Relaxed structures from a DFT study of AlCl3I adsorbed on Al-terminated γ-TiAl(110)

They can include metastable forms and reference structures, such as a clean host or a free molecule. Learned potentials proposed many of the starting structures, and made any amorphous part.

A slab (Al49Cl3ITi36), relaxed in rev-vdW-DF2 with the first 48 atoms held:
89
Lattice="12.1905 0 0 -4.0635 11.2331 0 0 0 27.5" pbc="T T F"
Al 0 1.404 6
Al 4.064 1.404 6
Al 8.127 1.404 6
Al 0 4.212 6
Al 4.064 4.212 6
Al 8.127 4.212 6
Al 0 7.021 6
Al 4.064 7.021 6
Al 8.127 7.021 6
Al 0 9.829 6
Al 4.064 9.829 6
Al 8.127 9.829 6
Ti 2.032 0 7.404
Ti 6.095 0 7.404
Ti 10.159 0 7.404
Ti 2.032 2.808 7.404
Ti 6.095 2.808 7.404
Ti 10.159 2.808 7.404
Ti -2.032 5.617 7.404
Ti 2.032 5.617 7.404
Ti 6.095 5.617 7.404
Ti -2.032 8.425 7.404
Ti 2.032 8.425 7.404
Ti 6.095 8.425 7.404
Al 0 1.404 8.808
Al 4.064 1.404 8.808
Al 8.127 1.404 8.808
Al 0 4.212 8.808
Al 4.064 4.212 8.808
Al 8.127 4.212 8.808
Al 0 7.021 8.808
Al 4.064 7.021 8.808
Al 8.127 7.021 8.808
Al 0 9.829 8.808
Al 4.064 9.829 8.808
Al 8.127 9.829 8.808
Ti 2.032 0 10.212
Ti 6.095 0 10.212
Ti 10.159 0 10.212
Ti 2.032 2.808 10.212
Ti 6.095 2.808 10.212
Ti 10.159 2.808 10.212
Ti -2.032 5.617 10.212
Ti 2.032 5.617 10.212
Ti 6.095 5.617 10.212
Ti -2.032 8.425 10.212
Ti 2.032 8.425 10.212
Ti 6.095 8.425 10.212
Al -0.002 1.398 11.629
Al 4.063 1.422 11.642
Al 8.127 1.398 11.634
Al -0.003 4.211 11.63
Al 8.132 4.21 11.627
Al -0.002 7.024 11.626
Al 8.135 7.022 11.637
Al 0.003 9.842 11.625
Al 4.062 9.813 11.645
Al 8.128 9.824 11.637
Al 4.058 4.223 11.658
Al 4.061 7.013 11.66
Ti 2.034 0.018 13.035
Ti 6.1 0.006 13.046
Ti 10.166 2.794 13.018
Ti -2.007 5.622 13.022
Ti -2.016 8.433 13.03
Ti 6.088 11.207 13.043
Ti 1.988 2.828 13.074
Ti 6.116 2.826 13.062
Ti 1.959 5.617 13.09
Ti 6.145 5.621 13.089
Ti 1.993 8.415 13.061
Ti 6.128 8.398 13.087
Al -0.011 9.861 14.344
Al -0.013 1.384 14.353
Al 4.06 1.429 14.365
Al 8.145 1.398 14.367
Al 4.049 4.227 14.381
Al 8.181 4.201 14.361
Al 4.044 7.008 14.388
Al 4.054 9.807 14.372
Al 8.149 9.826 14.368
Al -0.072 4.206 14.485
Al -0.038 7.043 14.481
Al 8.216 7.01 14.481
Cl -0.619 3.987 17.043
Cl 0.065 7.383 17.011
I 8.496 6.482 17.452
Al -1.229 5.883 17.968
Cl -0.94 5.831 20.049

A slab (Al49Cl3ITi36), relaxed in rev-vdW-DF2 with the first 48 atoms held:
89
Lattice="12.1905 0 0 -4.0635 11.2331 0 0 0 27.5" pbc="T T F"
Al 0 1.404 6
Al 4.064 1.404 6
Al 8.127 1.404 6
Al 0 4.212 6
Al 4.064 4.212 6
Al 8.127 4.212 6
Al 0 7.021 6
Al 4.064 7.021 6
Al 8.127 7.021 6
Al 0 9.829 6
Al 4.064 9.829 6
Al 8.127 9.829 6
Ti 2.032 0 7.404
Ti 6.095 0 7.404
Ti 10.159 0 7.404
Ti 2.032 2.808 7.404
Ti 6.095 2.808 7.404
Ti 10.159 2.808 7.404
Ti -2.032 5.617 7.404
Ti 2.032 5.617 7.404
Ti 6.095 5.617 7.404
Ti -2.032 8.425 7.404
Ti 2.032 8.425 7.404
Ti 6.095 8.425 7.404
Al 0 1.404 8.808
Al 4.064 1.404 8.808
Al 8.127 1.404 8.808
Al 0 4.212 8.808
Al 4.064 4.212 8.808
Al 8.127 4.212 8.808
Al 0 7.021 8.808
Al 4.064 7.021 8.808
Al 8.127 7.021 8.808
Al 0 9.829 8.808
Al 4.064 9.829 8.808
Al 8.127 9.829 8.808
Ti 2.032 0 10.212
Ti 6.095 0 10.212
Ti 10.159 0 10.212
Ti 2.032 2.808 10.212
Ti 6.095 2.808 10.212
Ti 10.159 2.808 10.212
Ti -2.032 5.617 10.212
Ti 2.032 5.617 10.212
Ti 6.095 5.617 10.212
Ti -2.032 8.425 10.212
Ti 2.032 8.425 10.212
Ti 6.095 8.425 10.212
Al -0.005 1.403 11.619
Al 4.068 1.403 11.623
Al 8.121 1.405 11.63
Al -0.002 4.208 11.621
Al 4.07 4.211 11.629
Al 8.124 4.223 11.634
Al -0.001 7.023 11.639
Al 4.062 7.019 11.629
Al -0.003 9.818 11.642
Al 4.055 9.834 11.628
Al 8.135 9.818 11.627
Al 8.131 7.03 11.655
Ti 2.04 2.801 13.029
Ti 6.098 2.809 13.037
Ti 10.147 2.83 13.028
Ti 2.045 5.61 13.03
Ti 2.041 8.433 13.045
Ti 6.061 8.417 13.046
Ti -2.01 11.222 13.009
Ti 6.064 11.229 13.014
Ti 6.069 -0.001 13.07
Ti 6.095 5.621 13.064
Ti 10.146 5.638 13.066
Ti -1.995 8.399 13.153
Al 4.056 1.425 14.349
Al 0.012 4.196 14.314
Al 8.137 1.407 14.358
Al 0.011 1.457 14.405
Al 4.059 4.211 14.357
Al 8.122 4.208 14.368
Al 4.05 7.018 14.382
Al 4.063 9.835 14.375
Al 8.117 9.788 14.387
Al 0.146 6.964 14.459
Al 8.048 7.013 14.495
Al 0.027 9.856 14.501
Al -1.884 8.169 15.826
I 11.875 0.07 16.741
Cl -0.307 6.674 16.775
Cl -0.79 9.898 16.87
Cl 8.531 7.386 16.987

A slab (Al49Cl3ITi36), relaxed in rev-vdW-DF2 with the first 48 atoms held:
89
Lattice="12.1905 0 0 -4.0635 11.2331 0 0 0 27.5" pbc="T T F"
Al 0 1.404 6
Al 4.064 1.404 6
Al 8.127 1.404 6
Al 0 4.212 6
Al 4.064 4.212 6
Al 8.127 4.212 6
Al 0 7.021 6
Al 4.064 7.021 6
Al 8.127 7.021 6
Al 0 9.829 6
Al 4.064 9.829 6
Al 8.127 9.829 6
Ti 2.032 0 7.404
Ti 6.095 0 7.404
Ti 10.159 0 7.404
Ti 2.032 2.808 7.404
Ti 6.095 2.808 7.404
Ti 10.159 2.808 7.404
Ti -2.032 5.617 7.404
Ti 2.032 5.617 7.404
Ti 6.095 5.617 7.404
Ti -2.032 8.425 7.404
Ti 2.032 8.425 7.404
Ti 6.095 8.425 7.404
Al 0 1.404 8.808
Al 4.064 1.404 8.808
Al 8.127 1.404 8.808
Al 0 4.212 8.808
Al 4.064 4.212 8.808
Al 8.127 4.212 8.808
Al 0 7.021 8.808
Al 4.064 7.021 8.808
Al 8.127 7.021 8.808
Al 0 9.829 8.808
Al 4.064 9.829 8.808
Al 8.127 9.829 8.808
Ti 2.032 0 10.212
Ti 6.095 0 10.212
Ti 10.159 0 10.212
Ti 2.032 2.808 10.212
Ti 6.095 2.808 10.212
Ti 10.159 2.808 10.212
Ti -2.032 5.617 10.212
Ti 2.032 5.617 10.212
Ti 6.095 5.617 10.212
Ti -2.032 8.425 10.212
Ti 2.032 8.425 10.212
Ti 6.095 8.425 10.212
Al -0.003 1.396 11.627
Al 4.065 1.421 11.643
Al 8.127 1.402 11.638
Al -0.002 4.21 11.627
Al 8.133 4.21 11.632
Al 0 7.024 11.627
Al 8.134 7.023 11.633
Al 0.004 9.841 11.627
Al 4.059 9.815 11.644
Al 8.127 9.823 11.637
Al 4.059 4.221 11.657
Al 4.057 7.012 11.657
Ti 2.034 0.014 13.035
Ti 6.101 0.009 13.049
Ti 10.168 2.8 13.03
Ti -1.997 5.617 13.024
Ti -2.013 8.431 13.029
Ti 6.086 11.21 13.042
Ti 1.989 2.823 13.065
Ti 6.122 2.829 13.074
Ti 1.96 5.617 13.086
Ti 6.139 5.616 13.086
Ti 1.99 8.415 13.067
Ti 6.113 8.401 13.074
Al -0.014 1.377 14.346
Al -0.007 9.862 14.349
Al 4.057 1.428 14.366
Al 8.147 1.401 14.375
Al 4.044 4.224 14.383
Al 8.189 4.215 14.406
Al 4.04 7.007 14.384
Al 8.191 7.02 14.406
Al 4.053 9.811 14.371
Al 8.146 9.822 14.367
Al -0.05 4.197 14.491
Al -0.046 7.036 14.492
Cl -0.187 3.884 17.029
Cl -0.175 7.351 17.027
I 8.526 5.63 17.457
Al -1.147 5.621 17.986
Cl -0.789 5.62 20.056

A slab (Al49Cl3ITi36), relaxed in rev-vdW-DF2 with the first 48 atoms held:
89
Lattice="12.1905 0 0 -4.0635 11.2331 0 0 0 27.5" pbc="T T F"
Al 0 1.404 6
Al 4.064 1.404 6
Al 8.127 1.404 6
Al 0 4.212 6
Al 4.064 4.212 6
Al 8.127 4.212 6
Al 0 7.021 6
Al 4.064 7.021 6
Al 8.127 7.021 6
Al 0 9.829 6
Al 4.064 9.829 6
Al 8.127 9.829 6
Ti 2.032 0 7.404
Ti 6.095 0 7.404
Ti 10.159 0 7.404
Ti 2.032 2.808 7.404
Ti 6.095 2.808 7.404
Ti 10.159 2.808 7.404
Ti -2.032 5.617 7.404
Ti 2.032 5.617 7.404
Ti 6.095 5.617 7.404
Ti -2.032 8.425 7.404
Ti 2.032 8.425 7.404
Ti 6.095 8.425 7.404
Al 0 1.404 8.808
Al 4.064 1.404 8.808
Al 8.127 1.404 8.808
Al 0 4.212 8.808
Al 4.064 4.212 8.808
Al 8.127 4.212 8.808
Al 0 7.021 8.808
Al 4.064 7.021 8.808
Al 8.127 7.021 8.808
Al 0 9.829 8.808
Al 4.064 9.829 8.808
Al 8.127 9.829 8.808
Ti 2.032 0 10.212
Ti 6.095 0 10.212
Ti 10.159 0 10.212
Ti 2.032 2.808 10.212
Ti 6.095 2.808 10.212
Ti 10.159 2.808 10.212
Ti -2.032 5.617 10.212
Ti 2.032 5.617 10.212
Ti 6.095 5.617 10.212
Ti -2.032 8.425 10.212
Ti 2.032 8.425 10.212
Ti 6.095 8.425 10.212
Al -0.005 1.403 11.625
Al 8.134 1.403 11.634
Al 0 4.214 11.631
Al 8.131 4.214 11.626
Al 0.008 7.035 11.628
Al 4.054 7.003 11.643
Al 8.126 7.02 11.63
Al 4.061 9.825 11.634
Al 8.124 9.821 11.622
Al 0.007 9.851 11.648
Al 4.063 1.413 11.666
Al 4.055 4.197 11.661
Ti 10.175 2.805 13.014
Ti -2.015 5.636 13.005
Ti -2.025 8.446 13.036
Ti 6.082 8.399 13.034
Ti 6.098 11.221 13.019
Ti 1.981 0.019 13.07
Ti 6.149 0.026 13.094
Ti 1.948 2.804 13.102
Ti 6.16 2.799 13.097
Ti 1.988 5.6 13.076
Ti 6.106 5.592 13.059
Ti 2.039 8.436 13.051
Al 8.104 9.798 14.338
Al 4.053 1.415 14.389
Al 4.047 4.191 14.38
Al 8.188 4.232 14.356
Al 4.056 6.997 14.369
Al 8.145 7.017 14.354
Al -0.004 7.051 14.353
Al 4.09 9.819 14.373
Al -0.002 9.861 14.368
Al -0.065 1.382 14.488
Al 8.24 1.418 14.498
Al -0.073 4.223 14.483
Cl -0.123 0.91 17.002
Cl 8.559 1.623 17.11
I -0.948 4.556 17.379
Al 10.521 2.153 17.962
Cl 10.472 1.826 20.036

A slab (Al49Cl3ITi36), relaxed in rev-vdW-DF2 with the first 48 atoms held:
89
Lattice="12.1905 0 0 -4.0635 11.2331 0 0 0 27.5" pbc="T T F"
Al 0 1.404 6
Al 4.064 1.404 6
Al 8.127 1.404 6
Al 0 4.212 6
Al 4.064 4.212 6
Al 8.127 4.212 6
Al 0 7.021 6
Al 4.064 7.021 6
Al 8.127 7.021 6
Al 0 9.829 6
Al 4.064 9.829 6
Al 8.127 9.829 6
Ti 2.032 0 7.404
Ti 6.095 0 7.404
Ti 10.159 0 7.404
Ti 2.032 2.808 7.404
Ti 6.095 2.808 7.404
Ti 10.159 2.808 7.404
Ti -2.032 5.617 7.404
Ti 2.032 5.617 7.404
Ti 6.095 5.617 7.404
Ti -2.032 8.425 7.404
Ti 2.032 8.425 7.404
Ti 6.095 8.425 7.404
Al 0 1.404 8.808
Al 4.064 1.404 8.808
Al 8.127 1.404 8.808
Al 0 4.212 8.808
Al 4.064 4.212 8.808
Al 8.127 4.212 8.808
Al 0 7.021 8.808
Al 4.064 7.021 8.808
Al 8.127 7.021 8.808
Al 0 9.829 8.808
Al 4.064 9.829 8.808
Al 8.127 9.829 8.808
Ti 2.032 0 10.212
Ti 6.095 0 10.212
Ti 10.159 0 10.212
Ti 2.032 2.808 10.212
Ti 6.095 2.808 10.212
Ti 10.159 2.808 10.212
Ti -2.032 5.617 10.212
Ti 2.032 5.617 10.212
Ti 6.095 5.617 10.212
Ti -2.032 8.425 10.212
Ti 2.032 8.425 10.212
Ti 6.095 8.425 10.212
Al 0 1.408 11.625
Al 8.134 1.404 11.638
Al 0.005 4.226 11.625
Al 4.059 4.2 11.643
Al 8.127 4.206 11.636
Al 0.002 7.038 11.642
Al 4.064 7.02 11.637
Al 8.124 7.011 11.625
Al 4.07 9.829 11.637
Al 8.125 9.826 11.626
Al 4.057 1.395 11.657
Al -0.005 9.838 11.657
Ti 10.201 0.001 13.03
Ti 10.183 2.816 13.028
Ti -2.029 5.63 13.033
Ti 2.039 5.628 13.047
Ti 6.085 5.594 13.042
Ti 6.11 8.416 13.03
Ti 1.959 0 13.082
Ti 6.135 0 13.092
Ti 1.992 2.801 13.062
Ti 6.109 2.786 13.073
Ti -2.074 8.439 13.062
Ti 2.054 8.445 13.071
Al -0.005 4.248 14.346
Al 8.115 6.991 14.345
Al 4.033 1.392 14.385
Al 8.195 1.404 14.396
Al 4.051 4.195 14.372
Al 8.146 4.204 14.366
Al -0.007 7.045 14.365
Al 4.083 7.02 14.374
Al -0.027 9.84 14.384
Al 4.128 9.832 14.393
Al -0.037 1.424 14.502
Al 8.083 9.811 14.503
Cl -0.114 1.733 16.99
Cl 7.971 9.519 16.995
Cl 8.954 0.052 17.354
Al 11.023 0.023 17.944
I 11.423 0.022 20.391
